Relaxed structures from a DFT study of MoOI4 adsorbed on Mo(321)

They can include metastable forms and reference structures, such as a clean host or a free molecule. Learned potentials proposed many of the starting structures, and made any amorphous part.

A slab (I4Mo67O), relaxed in rev-vdW-DF2 with the first 30 atoms held:
72
Lattice="9.9571 0 0 -1.9914 11.1768 0 0 0 25" pbc="T T F"
Mo 0 0 6
Mo 7.966 1.863 6
Mo 5.974 3.726 6
Mo 3.983 5.588 6
Mo 1.991 7.451 6
Mo 0 9.314 6
Mo 2.987 0.532 6.841
Mo 0.996 2.395 6.841
Mo 8.961 4.258 6.841
Mo 6.97 6.121 6.841
Mo 4.978 7.983 6.841
Mo 2.987 9.846 6.841
Mo 5.974 1.065 7.683
Mo 3.983 2.927 7.683
Mo 1.991 4.79 7.683
Mo 0 6.653 7.683
Mo 7.966 8.516 7.683
Mo 5.974 10.379 7.683
Mo 8.961 1.597 8.525
Mo 6.97 3.46 8.525
Mo 4.978 5.322 8.525
Mo 2.987 7.185 8.525
Mo 0.996 9.048 8.525
Mo -0.996 10.911 8.525
Mo 3.983 0.266 9.366
Mo 1.991 2.129 9.366
Mo 0 3.992 9.366
Mo 7.966 5.854 9.366
Mo 5.974 7.717 9.366
Mo 3.983 9.58 9.366
Mo 6.992 0.795 10.22
Mo 4.988 2.642 10.204
Mo 3.001 4.522 10.216
Mo 1.012 6.381 10.213
Mo -0.985 8.258 10.218
Mo 6.998 10.11 10.224
Mo 7.985 3.186 11.02
Mo 0.046 1.325 11.068
Mo 5.998 5.029 11.08
Mo 4.018 6.9 11.064
Mo 2.026 8.75 11.057
Mo 0.042 10.629 11.068
Mo 3.025 1.88 11.914
Mo 1.02 3.729 11.904
Mo -0.992 5.568 11.875
Mo 6.999 7.433 11.909
Mo 5.008 9.277 11.888
Mo 3.013 11.154 11.903
Mo 7.959 0.489 12.694
Mo 4.01 4.245 12.741
Mo 6.003 2.374 12.758
Mo 1.975 6.078 12.783
Mo 0.024 7.932 12.766
Mo 8.006 9.841 12.78
Mo 1.005 1.067 13.547
Mo 8.961 2.925 13.482
Mo 6.968 4.89 13.526
Mo 4.911 6.675 13.494
Mo 2.972 8.521 13.481
Mo 1.024 10.392 13.465
Mo 7.97 7.13 14.242
Mo 5.935 9.037 14.246
Mo 3.995 10.854 14.231
Mo 3.985 1.526 14.273
Mo 2.01 3.496 14.369
Mo -0.013 5.365 14.364
I 6.941 2.892 15.539
I 7.795 10.745 15.717
Mo 0.033 2.535 15.778
O 0.803 4.419 15.868
I 2.809 2.063 16.745
I 9.247 2.429 18.451

A slab (I4Mo67O), relaxed in rev-vdW-DF2 with the first 30 atoms held:
72
Lattice="9.9571 0 0 -1.9914 11.1768 0 0 0 25" pbc="T T F"
Mo 0 0 6
Mo 7.966 1.863 6
Mo 5.974 3.726 6
Mo 3.983 5.588 6
Mo 1.991 7.451 6
Mo 0 9.314 6
Mo 2.987 0.532 6.841
Mo 0.996 2.395 6.841
Mo 8.961 4.258 6.841
Mo 6.97 6.121 6.841
Mo 4.978 7.983 6.841
Mo 2.987 9.846 6.841
Mo 5.974 1.065 7.683
Mo 3.983 2.927 7.683
Mo 1.991 4.79 7.683
Mo 0 6.653 7.683
Mo 7.966 8.516 7.683
Mo 5.974 10.379 7.683
Mo 8.961 1.597 8.525
Mo 6.97 3.46 8.525
Mo 4.978 5.322 8.525
Mo 2.987 7.185 8.525
Mo 0.996 9.048 8.525
Mo -0.996 10.911 8.525
Mo 3.983 0.266 9.366
Mo 1.991 2.129 9.366
Mo 0 3.992 9.366
Mo 7.966 5.854 9.366
Mo 5.974 7.717 9.366
Mo 3.983 9.58 9.366
Mo 6.995 0.8 10.219
Mo 4.986 2.659 10.216
Mo 3.006 4.517 10.214
Mo 1.014 6.378 10.214
Mo -0.996 8.241 10.184
Mo 6.974 10.115 10.219
Mo 2.03 8.768 11.037
Mo 0.02 10.626 11.044
Mo 0.05 1.323 11.071
Mo 8.012 3.173 11.056
Mo 6.019 5.038 11.093
Mo 4.027 6.897 11.073
Mo 3.009 1.845 11.939
Mo 1.042 3.702 11.883
Mo -0.985 5.567 11.93
Mo 6.997 7.445 11.882
Mo 5.013 9.278 11.878
Mo 3.015 11.147 11.893
Mo 7.976 0.506 12.713
Mo 5.982 2.341 12.736
Mo 0.009 7.993 12.708
Mo 7.983 9.821 12.743
Mo 4.005 4.23 12.758
Mo 2.004 6.093 12.775
Mo 0.942 1.096 13.537
Mo 8.954 2.9 13.525
Mo 7.009 4.861 13.489
Mo 3.007 8.45 13.511
Mo 1.034 10.375 13.507
Mo 4.99 6.654 13.581
Mo 3.988 10.869 14.247
Mo 3.909 1.598 14.285
Mo 1.92 3.483 14.315
Mo 0.069 5.303 14.3
Mo 5.938 9.014 14.255
Mo 7.978 7.206 14.357
Mo 0.945 8.029 14.99
I 7.079 2.12 15.519
I 4.085 4.769 15.668
O -0.481 6.707 15.662
I 7.996 10.387 15.675
I 1.957 10.485 16.323

A slab (I4Mo67O), relaxed in rev-vdW-DF2 with the first 30 atoms held:
72
Lattice="9.9571 0 0 -1.9914 11.1768 0 0 0 25" pbc="T T F"
Mo 0 0 6
Mo 7.966 1.863 6
Mo 5.974 3.726 6
Mo 3.983 5.588 6
Mo 1.991 7.451 6
Mo 0 9.314 6
Mo 2.987 0.532 6.841
Mo 0.996 2.395 6.841
Mo 8.961 4.258 6.841
Mo 6.97 6.121 6.841
Mo 4.978 7.983 6.841
Mo 2.987 9.846 6.841
Mo 5.974 1.065 7.683
Mo 3.983 2.927 7.683
Mo 1.991 4.79 7.683
Mo 0 6.653 7.683
Mo 7.966 8.516 7.683
Mo 5.974 10.379 7.683
Mo 8.961 1.597 8.525
Mo 6.97 3.46 8.525
Mo 4.978 5.322 8.525
Mo 2.987 7.185 8.525
Mo 0.996 9.048 8.525
Mo -0.996 10.911 8.525
Mo 3.983 0.266 9.366
Mo 1.991 2.129 9.366
Mo 0 3.992 9.366
Mo 7.966 5.854 9.366
Mo 5.974 7.717 9.366
Mo 3.983 9.58 9.366
Mo 6.994 0.8 10.221
Mo 4.997 2.657 10.23
Mo 3.008 4.514 10.209
Mo 1.01 6.381 10.223
Mo -0.985 8.243 10.195
Mo 6.979 10.109 10.201
Mo 4.031 6.895 11.049
Mo 0.043 1.312 11.069
Mo 8.014 3.171 11.062
Mo 6.02 5.037 11.084
Mo 2.024 8.775 11.072
Mo 0.037 10.636 11.052
Mo 3.016 1.832 11.925
Mo 1.034 3.69 11.911
Mo -0.985 5.569 11.906
Mo 6.99 7.442 11.873
Mo 5.023 9.306 11.894
Mo 3.023 11.138 11.927
Mo 1.999 6.116 12.736
Mo -0.014 7.984 12.722
Mo 7.971 9.837 12.712
Mo 7.97 0.566 12.777
Mo 5.998 2.364 12.8
Mo 4.028 4.239 12.755
Mo 0.979 1.093 13.54
Mo 8.951 2.924 13.514
Mo 7.022 4.798 13.465
Mo 4.961 6.67 13.527
Mo 3.003 8.451 13.506
Mo 0.925 10.358 13.575
Mo 3.957 1.673 14.232
Mo 5.978 9.051 14.227
Mo 3.916 10.875 14.244
Mo 2.015 3.505 14.289
Mo 0.041 5.28 14.277
Mo 8.014 7.256 14.285
O 2.219 9.57 15.006
Mo 0.862 7.946 15.323
I -1.31 10.108 15.565
I 3.003 5.986 15.7
I -0.959 6.189 16.695
I 1.4 8.804 17.941
